Relaxed structures from a DFT study of an O vacancy near the interface of amorphous HfO2 on amorphous SiO2

They can include metastable forms and reference structures, such as a clean host or a free molecule. Learned potentials proposed many of the starting structures, and made any amorphous part.

A periodic cell (Hf40O149Si35, charge -1, net moment 1 μB), relaxed in HSE06:
224
Lattice="11 0 0 0 11 0 0 0 24.3671" pbc="T T T"
O 7.028 3.694 0.08
Hf 8.027 7.38 0.146
Si 7.987 2.385 0.201
Hf 3.354 10.779 0.228
O 1.194 3.294 0.571
O 0.853 8.759 0.623
O 7.016 1.276 0.933
Hf 4.332 7.59 0.896
O 9.295 2.818 1.095
Hf 10.572 4.631 1.156
O 6.234 8.06 1.177
O 1.67 0.287 1.285
O 9.02 8.736 1.385
Hf 10.843 10.449 1.419
O 8.707 5.87 1.528
Hf 7.263 10.11 1.461
O 3.546 9.328 1.835
O 4.007 0.917 1.878
O 8.999 0.156 1.968
Hf 2.251 2.123 2.068
O 0.648 5.861 2.283
O 4.144 3.4 2.538
O 3.43 6.721 2.469
Hf 5.645 1.974 2.721
O 0.128 1.336 2.905
O 5.851 10.818 2.931
O 7.367 3.027 2.993
O 0.171 9.135 3.006
Hf 9.22 1.88 3.119
O 9.804 4.126 3.226
Hf 1.598 7.623 3.217
Hf 7.896 4.983 3.262
O 7.514 9.123 3.272
O 1.468 3.431 3.406
Hf 9.309 8.281 3.393
Hf 3.734 10.472 3.494
Hf 4.006 5.111 3.699
O 5.975 5.514 3.656
O 2.53 1.013 3.909
Hf 0.378 4.972 4.328
O 8.168 0.582 4.361
O 8.347 6.68 4.359
O 10.904 7.097 4.382
O 2.751 8.772 4.411
O 5.31 1.7 4.632
O 2.176 5.976 4.578
Hf 6.676 10.068 4.847
Hf 1.102 1.947 4.997
O 9.987 2.313 5.164
O 4.686 10.164 5.204
O 3.863 3.889 5.324
O 9.24 9.094 5.288
O 7.657 4.441 5.457
O 6.13 8.154 5.456
O 4.459 6.286 5.577
O 0.265 0.151 5.729
O 1.26 3.864 5.811
Hf 6.524 6.213 5.761
O 10.175 5.297 6.018
Hf 9.178 0.33 6.09
Hf 4.091 8.371 6.13
Hf 9.806 7.298 6.189
Hf 4.421 2.197 6.356
O 2.398 1.636 6.618
Hf 9.103 3.604 6.601
Hf 2.726 5.142 6.592
O 7.279 10.642 6.689
O 8.344 1.833 7.136
O 8.058 6.811 7.079
O 0.419 8.03 7.125
O 2.741 9.712 7.344
Hf 0.787 10.068 7.294
O 3.079 7.026 7.398
O 4.864 0.55 7.538
O 5.893 2.877 7.58
O 9.758 10.308 7.78
O 3.406 3.671 7.926
O 5.051 8.721 7.885
O 10.975 3.059 7.99
O 1.24 5.487 8.045
O 5.845 5.782 8.023
Hf 6.738 0.955 8.244
Hf 1.798 2.231 8.511
O 8.785 4.259 8.492
O 0.823 0.479 8.722
Hf 1.641 7.4 8.791
Hf 7.784 6.065 8.965
Hf 4.02 10.313 8.962
Hf 5.1 3.995 9.226
Hf 10.801 4.624 9.256
O 9.774 6.48 9.312
Hf 4.9 7.358 9.346
O 3.297 1.243 9.493
O 8.422 1.149 9.616
O 3.164 8.452 9.636
O 0.399 8.932 9.565
O 6.062 10.435 9.62
O 6.928 7.611 9.828
Hf 10.013 10.802 9.765
O 3.81 5.749 9.888
O 5.959 2.204 10.018
O 6.845 4.645 10.168
O 1.361 3.498 10.265
O 1.063 6.262 10.506
Hf 7.955 2.935 10.55
O 9.02 9.246 10.674
O 9.838 3.677 10.887
Hf 10.397 7.69 10.934
O 3.968 3.592 10.967
Hf 7.004 9.342 11.146
O 10.788 0.871 11.18
O 3.856 10.538 11.247
O 5.08 8.278 11.256
Hf 4.179 1.624 11.385
Hf 2.573 5.023 11.413
Hf 0.256 2.585 11.912
O 9.028 6.648 11.992
O 7.458 10.997 12.068
Si 4.207 9.276 12.211
O 2.365 1.859 12.357
O 7.811 2.538 12.414
O 0.368 7.998 12.594
O 5.451 1.541 12.852
O 1.018 4.325 12.944
Si 7.036 1.229 13.016
O 3.417 5.812 12.973
O 7.329 8.262 13.035
O 2.976 8.709 13.078
O 5.362 9.749 13.251
Si 8.428 7.111 13.402
O 0.331 1.928 13.805
Si 1.849 1.425 13.869
O 1.94 10.853 14.032
O 5.307 7.286 14.098
Si 0.105 7.647 14.139
O 7.752 5.914 14.244
O 9.674 4.178 14.277
Si 4.334 6.033 14.282
Si 6.182 8.712 14.322
Si 0.269 4.581 14.408
O 9.515 7.822 14.381
Si 2.349 9.37 14.426
O 7.512 0.992 14.526
O 5.078 4.604 14.561
O 0.479 6.16 14.591
O 2.815 2.144 14.921
O 1.049 8.625 14.999
Si 8.441 4.776 15.166
Si 7.884 10.713 15.495
O 3.455 9.402 15.6
O 7.245 3.838 15.747
O 3.523 6.331 15.68
O 0.756 3.944 15.813
Si 5.628 3.93 15.929
O 9.355 0.075 16.217
O 4.985 2.477 16.264
Si 3.438 2.04 16.406
O 9.197 5.411 16.446
O 6.902 10.997 16.784
O 0.417 1.531 16.913
O 3.155 0.578 17.002
Si 0.966 3.049 17.137
Si 4.232 6.237 17.133
Si 3.416 10.002 17.098
O 5.091 4.855 17.168
O 2.572 3.024 17.366
O 5.34 7.378 17.423
Si 10.1 0.744 17.457
O 4.79 9.862 17.857
Si 8.964 5.732 17.997
O 2.388 9.125 17.988
Si 6.284 10.34 18.073
O 7.614 6.522 18.183
O 9.247 1.872 18.287
O 3.116 6.517 18.276
O 0.231 3.571 18.499
O 10.196 6.613 18.526
Si 6.456 7.511 18.583
O 7.057 9.009 18.591
O 10.476 10.644 18.603
O 8.777 4.384 18.852
Si 2.632 7.891 19.016
Si 9.774 3.16 19.112
O 6.24 0.414 19.262
O 1.268 7.567 19.75
Si 10.717 7.259 19.897
O 5.911 7.082 20.052
Si 10.001 10.252 20.098
O 3.671 8.361 20.18
O 9.965 8.649 20.239
O 8.542 10.822 20.444
Si 7.114 0.535 20.583
O 9.734 2.902 20.729
O 7.253 2.11 20.841
O 10.499 6.203 21.114
Si 4.738 7.532 21.07
O 0.007 10.913 21.187
Si 8.402 2.871 21.661
O 3.942 6.262 21.682
O 6.331 10.868 21.819
O 7.84 4.336 22.033
O 5.416 8.45 22.24
O 1.024 1.882 22.617
Si 0.472 0.344 22.659
O 5.217 4.224 22.651
Si 10.652 6.613 22.674
O 1.009 7.554 22.666
O 2.603 4.121 22.775
Si 3.892 5.139 22.858
Si 6.147 9.733 22.922
O 1.772 10.302 22.994
O 8.568 2.065 23.075
O 9.396 7.469 23.137
Si 6.697 4.631 23.152
Si 1.98 2.829 23.533
O 6.774 6.155 23.582
Si 1.607 8.703 23.591
O 10.755 5.37 23.715
O 7.493 9.366 23.752
O 10.488 0.036 23.869
O 3.203 8.608 23.859
O 5.271 10.364 24.144
O 3.107 1.846 24.154
O 3.942 5.911 24.266

A periodic cell (Hf40O149Si35, charge -2), relaxed in HSE06:
224
Lattice="11 0 0 0 11 0 0 0 24.3671" pbc="T T T"
O 7.011 3.689 0.087
Hf 8.006 7.394 0.122
Si 7.971 2.379 0.193
Hf 3.355 10.787 0.225
O 1.157 3.296 0.579
O 0.863 8.757 0.646
O 7.003 1.27 0.927
Hf 4.32 7.586 0.896
O 9.279 2.813 1.084
Hf 10.533 4.646 1.136
O 6.218 8.084 1.155
O 1.657 0.288 1.28
O 9.001 8.73 1.373
Hf 10.834 10.457 1.423
O 8.683 5.875 1.512
Hf 7.253 10.119 1.457
O 3.574 9.346 1.815
O 3.993 0.924 1.879
O 8.984 0.153 1.966
Hf 2.23 2.123 2.072
O 0.624 5.857 2.266
O 4.119 3.403 2.545
O 3.41 6.736 2.474
Hf 5.624 1.98 2.734
O 0.105 1.318 2.896
O 5.842 10.827 2.931
O 7.35 3.026 2.993
O 0.144 9.141 3.007
Hf 9.203 1.879 3.123
O 9.781 4.127 3.21
Hf 1.567 7.619 3.21
Hf 7.871 4.988 3.266
O 7.494 9.124 3.262
O 1.44 3.418 3.41
Hf 9.286 8.284 3.391
Hf 3.72 10.473 3.492
O 5.952 5.517 3.646
Hf 3.984 5.117 3.706
O 2.505 1.007 3.908
Hf 0.355 4.964 4.32
O 8.155 0.579 4.364
O 8.329 6.682 4.354
O 10.88 7.095 4.37
O 2.731 8.779 4.384
O 5.284 1.706 4.639
O 2.15 5.975 4.568
Hf 6.66 10.061 4.85
Hf 1.083 1.937 5.013
O 9.971 2.313 5.154
O 4.67 10.163 5.199
O 3.841 3.887 5.324
O 9.21 9.091 5.287
O 6.106 8.148 5.449
O 7.633 4.446 5.45
O 4.436 6.283 5.58
O 0.241 0.151 5.763
O 1.237 3.862 5.806
Hf 6.5 6.212 5.784
O 10.151 5.294 5.997
Hf 9.155 0.327 6.107
Hf 4.056 8.376 6.132
Hf 9.779 7.291 6.188
Hf 4.402 2.2 6.375
O 2.377 1.64 6.625
Hf 9.082 3.602 6.607
Hf 2.698 5.133 6.598
O 7.251 10.642 6.69
O 8.323 1.832 7.142
O 8.035 6.823 7.086
O 0.386 8.026 7.121
O 2.712 9.723 7.325
Hf 0.753 10.062 7.34
O 3.028 7.025 7.377
O 4.841 0.549 7.541
O 5.875 2.871 7.597
O 9.716 10.314 7.806
O 3.39 3.667 7.925
O 5.022 8.716 7.871
O 10.947 3.054 7.979
O 1.211 5.465 8.043
O 5.838 5.779 8.018
Hf 6.712 0.943 8.27
Hf 1.771 2.22 8.526
O 8.777 4.295 8.461
O 0.786 0.485 8.753
Hf 1.598 7.383 8.793
Hf 7.765 6.078 8.989
Hf 4.003 10.309 8.975
Hf 5.082 3.988 9.243
Hf 10.759 4.613 9.257
O 9.765 6.491 9.293
Hf 4.876 7.351 9.336
O 3.273 1.238 9.497
O 8.393 1.154 9.637
O 3.121 8.443 9.602
O 0.367 8.928 9.556
O 6.02 10.442 9.633
O 6.899 7.617 9.841
Hf 9.957 10.797 9.806
O 3.798 5.733 9.883
O 5.931 2.195 10.04
O 6.838 4.628 10.172
O 1.322 3.474 10.264
O 1.036 6.244 10.496
Hf 7.893 2.897 10.642
O 8.987 9.241 10.719
O 9.794 3.642 10.879
Hf 10.359 7.688 10.944
O 3.94 3.57 10.961
O 10.759 0.848 11.223
O 5.008 8.25 11.206
O 3.807 10.526 11.241
Hf 6.941 9.338 11.269
Hf 4.157 1.603 11.415
Hf 2.53 4.992 11.406
Hf 0.224 2.579 11.924
O 9.03 6.561 11.951
O 7.46 0.034 12.08
Si 4.177 9.251 12.191
O 2.354 1.873 12.396
O 7.749 2.543 12.503
O 0.355 7.954 12.593
O 5.418 1.498 12.879
O 0.991 4.324 12.909
O 3.326 5.705 13.008
O 7.345 8.173 12.996
Si 7.011 1.196 13.125
O 2.941 8.733 13.07
O 5.436 9.675 13.123
Si 8.419 7.016 13.369
O 0.33 2.03 13.848
Si 1.811 1.424 13.9
O 5.246 7.184 13.86
O 1.732 10.842 13.931
Si 0.113 7.575 14.139
O 7.713 5.82 14.194
O 9.702 4.181 14.299
Si 4.314 5.967 14.256
Si 0.302 4.545 14.419
O 9.524 7.631 14.376
Si 6.126 8.568 14.354
Si 2.253 9.411 14.382
O 7.445 0.958 14.633
O 5.058 4.545 14.569
O 0.582 6.117 14.599
O 2.818 2.007 14.995
O 1.023 8.589 14.998
Si 8.45 4.759 15.169
Si 8.315 10.652 15.385
O 3.38 9.588 15.502
O 3.595 6.357 15.685
O 7.269 3.821 15.771
O 0.797 3.945 15.844
Si 5.656 3.905 15.934
O 9.692 0.474 16.019
O 5.029 2.451 16.274
O 9.193 5.437 16.437
Si 3.481 2.039 16.472
Si 3.584 10.068 17.02
O 7.59 10.747 16.953
O 0.648 1.607 17.141
O 3.238 0.628 17.192
Si 1.081 3.155 17.223
O 5.14 4.854 17.166
Si 4.242 6.208 17.159
O 5.117 9.963 17.336
Si 10.227 0.87 17.444
O 2.699 3.152 17.368
O 5.277 7.369 17.595
Si 8.991 5.799 17.981
O 2.681 9.126 17.97
Si 6.517 10.302 17.991
O 7.63 6.573 18.166
O 9.375 1.982 18.308
O 3.066 6.443 18.264
O 10.23 6.697 18.477
O 10.473 10.676 18.548
O 0.326 3.724 18.565
Si 6.443 7.461 18.703
O 8.848 4.478 18.887
O 6.935 8.975 18.851
Si 2.723 7.873 18.984
O 6.27 0.428 19.14
Si 9.86 3.265 19.146
O 1.306 7.7 19.686
Si 10.764 7.332 19.849
Si 10.012 10.3 20.045
O 5.96 6.904 20.159
O 3.772 8.29 20.159
O 9.984 8.697 20.216
O 8.56 10.872 20.401
Si 7.105 0.54 20.491
O 7.244 2.112 20.806
O 9.742 2.966 20.759
O 10.555 6.256 21.059
Si 4.778 7.463 21.111
O 0.013 10.942 21.162
Si 8.381 2.875 21.643
O 3.905 6.254 21.737
O 6.327 10.83 21.715
O 7.798 4.331 22.032
O 5.436 8.421 22.258
Si 0.457 0.337 22.648
O 1.003 1.878 22.628
Si 10.638 6.626 22.637
O 5.186 4.205 22.678
O 0.986 7.577 22.673
O 2.567 4.119 22.79
Si 3.863 5.12 22.897
Si 6.146 9.751 22.872
O 1.764 10.301 22.997
O 8.538 2.065 23.061
O 9.356 7.455 23.089
Si 6.67 4.622 23.161
Si 1.947 2.828 23.548
O 6.742 6.146 23.598
Si 1.6 8.708 23.603
O 10.732 5.382 23.684
O 7.477 9.396 23.74
O 10.475 0.012 23.858
O 3.197 8.599 23.856
O 5.243 10.421 24.051
O 3.084 1.861 24.171
O 3.919 5.881 24.308

A periodic cell (Hf80O299Si70, charge +2), relaxed in HSE06:
449
Lattice="11 11 0 -11 11 0 0 0 24.3671" pbc="T T T"
O 6.995 14.664 0.033
Hf -3.021 7.344 0.146
Si 7.992 13.389 0.148
O -3.95 14.666 0.108
Hf -2.984 18.387 0.076
Hf -7.751 10.745 0.249
Hf 3.408 10.803 0.198
Si -3.006 13.344 0.2
O 0.767 19.648 0.411
O 1.153 3.281 0.559
O 1.182 14.306 0.572
O 1.012 8.732 0.833
Hf -6.707 7.588 0.887
Hf 4.37 7.568 0.887
O -3.983 12.238 0.944
O 7.074 12.264 0.928
O -1.698 2.834 1.038
Hf -0.435 4.65 1.13
O 6.269 8.113 1.133
O -1.693 13.784 1.083
Hf -0.419 15.637 1.133
O -4.807 7.997 1.219
Hf -0.216 21.255 1.176
O -9.471 11.261 1.272
O -1.953 19.746 1.316
O -2.045 8.657 1.437
Hf 7.33 10.139 1.438
O 1.761 11.316 1.367
O -2.317 5.808 1.481
Hf -3.743 10.074 1.498
Hf -0.088 10.543 1.543
O -2.299 16.896 1.48
O 3.706 9.385 1.77
O 4.098 11.968 1.83
O -7.656 9.251 1.881
O 9.122 11.172 1.927
O -7.068 11.865 1.872
O -2.001 11.127 2.017
Hf 2.362 13.198 2.03
Hf -8.784 13.133 2.061
O 0.63 5.921 2.264
O 0.642 16.873 2.276
O 3.418 6.759 2.464
O -6.812 14.36 2.475
O 4.178 14.423 2.548
O 3.447 17.7 2.489
Hf -5.36 12.939 2.679
Hf 5.705 12.995 2.717
O -5.213 10.786 2.923
O 5.91 10.853 2.918
O 0.105 12.293 2.941
O 0.202 20.081 2.88
O 0.245 1.676 2.984
O -3.651 14.014 2.966
O 7.425 14.048 2.97
Hf -1.718 1.922 3.057
Hf 1.551 7.68 3.119
O 0.128 9.203 3.083
Hf -1.802 12.885 3.118
O -1.159 4.165 3.215
Hf -3.087 5.002 3.232
O 7.585 9.158 3.231
O -1.214 15.139 3.195
Hf -3.135 15.98 3.166
Hf 1.647 18.633 3.21
O -3.513 9.157 3.341
Hf -1.653 19.255 3.341
O 1.719 3.63 3.396
Hf -1.715 8.328 3.438
Hf 3.766 10.518 3.43
O 1.466 14.443 3.378
Hf -7.322 10.458 3.495
Hf 3.923 5.061 3.623
O -5.061 16.479 3.602
O -5.008 5.529 3.667
Hf 4.024 16.125 3.722
O -8.45 12.044 3.919
O 2.601 12.092 3.888
Hf 0.404 5.047 4.306
O 2.753 8.839 4.327
O 8.216 11.613 4.297
Hf 0.374 15.987 4.294
O -2.675 17.668 4.293
O -2.665 6.698 4.358
O -0.104 7.133 4.383
O -2.859 11.612 4.385
O -0.072 18.122 4.382
O -8.308 8.777 4.495
O 2.18 6.05 4.601
O -5.638 12.673 4.627
O 5.365 12.742 4.634
O 2.183 16.976 4.596
Hf 6.716 10.09 4.799
Hf -4.378 10.141 4.862
Hf 1.122 2.042 4.953
Hf 1.12 12.967 4.953
O -1.014 13.329 5.148
O -1.016 2.369 5.186
O -6.368 10.177 5.214
O 4.712 10.194 5.151
O -1.718 20.09 5.234
O 3.899 3.902 5.319
O -3.358 4.454 5.448
O 6.141 8.171 5.35
O -1.74 9.109 5.356
O 3.837 14.905 5.352
O -3.361 15.436 5.425
O 4.465 6.322 5.513
O -4.875 8.203 5.479
O -10.719 11.212 5.564
Hf -4.467 17.218 5.645
O 4.472 17.297 5.603
Hf -4.454 6.263 5.71
O 0.275 11.182 5.692
O 1.267 3.912 5.808
O 1.232 14.868 5.811
O -0.81 5.322 6.015
Hf 4.104 8.391 5.984
Hf 9.202 11.417 6.027
O -0.838 16.324 5.961
Hf -1.813 11.352 6.086
Hf -1.171 7.318 6.229
Hf -6.906 8.374 6.151
Hf -1.171 18.334 6.16
Hf -6.551 13.187 6.317
Hf 4.427 13.216 6.326
Hf 2.76 5.155 6.549
Hf -1.903 14.643 6.533
Hf -1.922 3.665 6.561
O 7.325 10.681 6.644
O -8.577 12.639 6.6
O 2.41 12.639 6.622
Hf 2.688 16.167 6.604
O -3.708 10.673 6.707
O -2.941 6.778 7.084
O 0.479 8.055 7.127
O 8.344 12.879 7.119
O -2.922 17.844 7.074
Hf 0.863 21.127 7.081
Hf 0.812 10.104 7.236
O -2.601 12.86 7.178
O 0.39 19.105 7.192
O -8.222 9.704 7.34
O 2.747 9.639 7.395
O 3.239 7.011 7.453
O -6.127 11.56 7.538
O 4.888 11.562 7.518
O 3.101 18.024 7.471
O -5.087 13.846 7.595
O 5.881 13.896 7.589
O 5.101 8.786 7.726
O 9.88 10.391 7.676
O -1.187 10.327 7.782
O 3.421 3.672 7.924
O -5.94 8.747 7.902
O -5.145 16.693 7.906
O 0.056 3.045 8.048
O 1.285 5.556 8.007
O 3.38 14.714 7.965
O 1.138 16.588 8.034
O -5.161 5.775 8.104
O 0.037 14.069 8.096
Hf -4.232 11.97 8.228
Hf 6.772 11.991 8.19
O -2.119 15.383 8.401
Hf 1.868 2.236 8.493
O -2.172 4.241 8.51
Hf 1.831 13.248 8.514
O -10.026 11.411 8.629
O 0.893 11.461 8.712
Hf 1.708 7.455 8.77
Hf 4.07 10.308 8.907
Hf -3.242 17.019 8.921
Hf 1.634 18.463 8.853
Hf -3.194 6.042 8.984
Hf 4.846 7.239 8.953
Hf -6.983 10.344 8.95
Hf -0.138 4.643 9.236
O -1.175 6.507 9.204
Hf -5.887 14.924 9.236
Hf 5.115 15.028 9.229
Hf -6.106 7.373 9.335
Hf -0.174 15.664 9.313
O 6.127 10.379 9.548
O 3.338 12.226 9.527
O -7.655 12.289 9.542
O 0.48 8.935 9.606
O -4.914 10.447 9.587
Hf 10.16 10.881 9.639
O 8.449 12.15 9.583
O 3.377 8.428 9.715
O -7.825 8.505 9.674
O -2.564 12.103 9.666
O -1.419 17.438 9.725
O 6.667 7.51 9.84
O -4.069 7.619 9.783
Hf -0.889 10.82 9.753
O 0.39 19.927 9.758
O 3.85 5.73 9.879
O 3.796 16.796 9.943
O 5.978 13.196 10.033
O -5.029 13.172 10.075
O -4.107 15.573 10.112
O -4.116 4.613 10.191
O 1.41 3.558 10.321
O 1.394 14.568 10.324
O 1.107 6.282 10.433
O 9.019 9.376 10.382
Hf 8.031 13.92 10.519
O 1.052 17.299 10.526
O -1.912 9.265 10.647
Hf -3.041 13.849 10.629
O -1.128 3.716 10.905
Hf -0.593 7.653 10.855
Hf 7.117 9.271 10.9
O -1.188 14.673 10.918
Hf -3.934 9.353 10.973
O -6.989 14.614 11.018
O 4 14.653 11.01
Hf -0.706 18.808 11.023
O -0.136 0.954 11.099
O -0.16 11.916 11.175
O -5.873 8.332 11.268
O -7.108 10.577 11.286
O 4.028 10.57 11.285
Hf 2.605 5.061 11.359
Hf -6.818 12.648 11.446
Hf 4.225 12.702 11.359
Hf 2.595 16.097 11.472
O -2.099 6.571 11.739
Hf 0.289 13.634 11.911
Hf 0.293 2.635 11.958
O 5.43 8.455 12.157
Si -6.793 9.292 12.207
O -3.642 10.865 12.175
O -2.531 18.783 12.233
O 7.253 10.682 12.253
O -8.615 12.903 12.433
O 2.408 12.87 12.358
O 7.957 13.255 12.351
Si 4.119 9.521 12.46
O -3.173 13.411 12.485
O 0.334 7.677 12.557
O 0.242 18.743 12.721
O -3.755 8.134 12.896
O -5.566 12.511 12.941
O 5.486 12.547 12.883
O 3.309 5.846 13.015
O 2.782 8.798 12.99
Si 7.016 12.097 12.962
O 1.058 15.381 12.99
O 3.513 16.881 13.048
O 0.932 4.346 13.074
O -8.027 8.689 13.054
Si -4.002 12.141 13.085
Si -2.673 6.918 13.184
O -5.742 9.703 13.404
O 0.328 1.897 13.841
O 0.363 12.99 13.806
Si -2.648 18.591 13.84
Si 5.719 8.525 13.861
O 4.883 9.918 13.893
Si -9.152 12.396 13.918
Si 1.88 12.481 13.873
O -3.323 5.688 14
O -9.107 10.809 13.99
Si -0.033 7.533 14.105
Si -4.78 8.623 14.114
O 1.946 10.917 14.095
O -1.638 7.631 14.199
O -1.329 15.194 14.207
O -3.109 17.091 14.211
O 7.229 8.676 14.341
Si 0.149 18.582 14.31
Si 4.128 5.899 14.381
O 5.155 7.158 14.397
O -5.572 7.264 14.397
Si -8.597 9.368 14.424
Si 2.109 9.372 14.386
Si 4.37 17.016 14.403
O 7.52 11.867 14.537
O -6.046 15.519 14.541
Si 0.271 15.533 14.451
O -1.331 4.16 14.57
Si 0.264 4.583 14.565
O -3.527 11.871 14.601
O 5.072 15.569 14.662
O -1.365 19.031 14.703
O 0.428 6.169 14.805
O 0.7 8.76 14.828
O 0.436 17.097 14.793
O 2.859 13.187 14.921
O -8.173 13.009 15.024
O 1.178 19.555 15.046
Si -2.535 15.846 15.088
Si -2.659 4.833 15.219
O -3.868 9.318 15.244
O 3.098 9.115 15.617
O -7.508 9.485 15.605
O -3.767 14.914 15.58
Si 8.223 11.239 15.748
O -3.773 3.795 15.822
O 3.34 6.136 15.789
Si -3.328 10.789 15.759
O 0.715 14.822 15.829
O 3.594 17.34 15.804
O 0.834 3.93 15.939
Si -5.36 14.918 15.886
Si 5.601 14.861 16.026
O 9.742 11.401 16.062
O -5.895 13.429 16.207
O -1.811 10.859 16.338
O 4.991 13.38 16.323
O -2.192 5.803 16.43
Si 3.421 12.958 16.417
O -1.805 16.374 16.418
Si -7.426 12.994 16.456
O 7.493 10.524 16.899
O 3.133 11.456 16.899
O 0.296 12.406 16.878
Si 3.472 9.896 16.962
O -4.258 11.166 17.015
O 0.784 1.513 17.07
O 5.069 9.897 17.105
Si -7.537 9.971 17.145
Si 0.898 13.908 17.142
O -5.887 15.817 17.148
Si 4.108 6.102 17.222
O -7.596 11.572 17.174
Si 4.38 17.218 17.227
Si 1.198 3.092 17.261
O 5.038 15.729 17.281
O 2.806 3.081 17.399
O -5.307 7.154 17.389
O 2.5 13.856 17.404
Si -0.554 0.772 17.518
Si -0.997 11.646 17.506
O 5.146 7.307 17.566
O -6.173 9.572 17.854
Si -1.994 5.816 18.028
O -8.635 9.165 18.013
Si 6.34 10.156 17.996
Si -2.116 16.682 17.957
O -3.497 17.46 18.034
O 2.705 9.12 18.129
Si -4.789 10.267 18.222
O -1.873 12.81 18.248
O -1.496 1.827 18.298
O 3.002 6.381 18.381
O 3.342 17.649 18.374
O -0.645 6.578 18.48
O 0.151 14.454 18.481
O -0.932 17.602 18.502
O -0.41 21.487 18.464
O 0.451 3.543 18.635
O -2.044 4.302 18.557
O -3.84 9.004 18.565
Si 6.337 7.314 18.663
Si -4.426 7.496 18.703
O -0.588 10.626 18.695
O -3.187 6.519 18.796
O 6.817 8.853 18.786
O -2.3 15.333 18.807
O 6.236 11.364 19.037
Si -1.067 3.179 19.111
Si 2.71 7.833 19.105
Si -1.321 14.093 19.082
Si 2.629 18.939 19.059
O -4.985 11.204 19.498
O 1.237 18.426 19.601
O 1.289 7.728 19.798
Si -0.238 7.273 19.886
Si -0.309 18.188 19.852
Si 10.047 10.195 19.983
O 5.931 6.788 20.136
O -5.225 7.243 20.075
O 8.567 10.783 20.138
O 3.807 8.242 20.228
O -1.103 8.594 20.233
Si -1.085 10.202 20.181
O -0.988 19.614 20.22
O -7.495 8.464 20.331
Si 7.136 11.464 20.384
O -2.561 10.758 20.507
O -1.292 2.981 20.706
Si -3.981 11.484 20.711
O 7.282 13.025 20.699
O -1.337 13.844 20.695
O -3.809 13.073 20.817
O 0.008 21.961 21.034
O -0.426 6.211 21.102
Si -6.37 7.614 21.137
O -0.546 17.137 21.063
Si 4.808 7.384 21.155
O -0.086 10.832 21.294
Si -2.658 2.853 21.588
O 6.403 10.703 21.579
Si -2.652 13.825 21.648
O 3.887 17.299 21.708
O 3.922 6.197 21.777
O -3.292 4.288 21.943
O -4.702 10.956 22.043
O -3.194 15.292 22.034
O 5.522 8.34 22.265
O -5.64 8.493 22.302
Si -10.545 11.327 22.537
O 1.021 18.506 22.493
O 0.989 1.867 22.573
O 0.991 12.84 22.646
Si -0.355 17.584 22.612
Si -0.378 6.623 22.672
Si 0.439 11.302 22.735
O -5.795 15.15 22.713
O 5.132 15.218 22.654
O 2.584 4.079 22.801
O 0.94 7.603 22.779
Si 6.184 9.723 22.819
O 2.531 15.133 22.752
Si 3.883 5.065 22.938
O -9.257 10.278 22.888
Si 3.821 16.151 22.859
Si -4.914 9.738 23.042
O 8.524 13.057 23.006
Si -4.374 4.609 23.116
O -1.675 7.428 23.109
O 1.754 10.278 23.096
O -2.465 13.015 23.059
O -1.603 18.463 23.073
Si -4.313 15.583 23.177
Si 1.602 19.657 23.427
Si 1.929 2.793 23.526
Si 1.941 13.833 23.521
O -4.273 6.128 23.561
O -4.237 17.114 23.593
O -0.262 5.365 23.692
Si 1.63 8.681 23.714
O 7.503 9.422 23.724
O 10.417 10.967 23.685
O -0.241 16.376 23.691
O -7.832 8.609 23.824
O -3.546 9.345 23.817
O 3.239 8.561 23.853
O 5.239 10.481 23.891
O -0.504 11.006 23.98
O -7.966 12.792 24.16
O 3.093 12.892 24.166
O 3.956 5.835 24.345
O -5.798 10.277 24.303
O 3.871 16.912 24.277
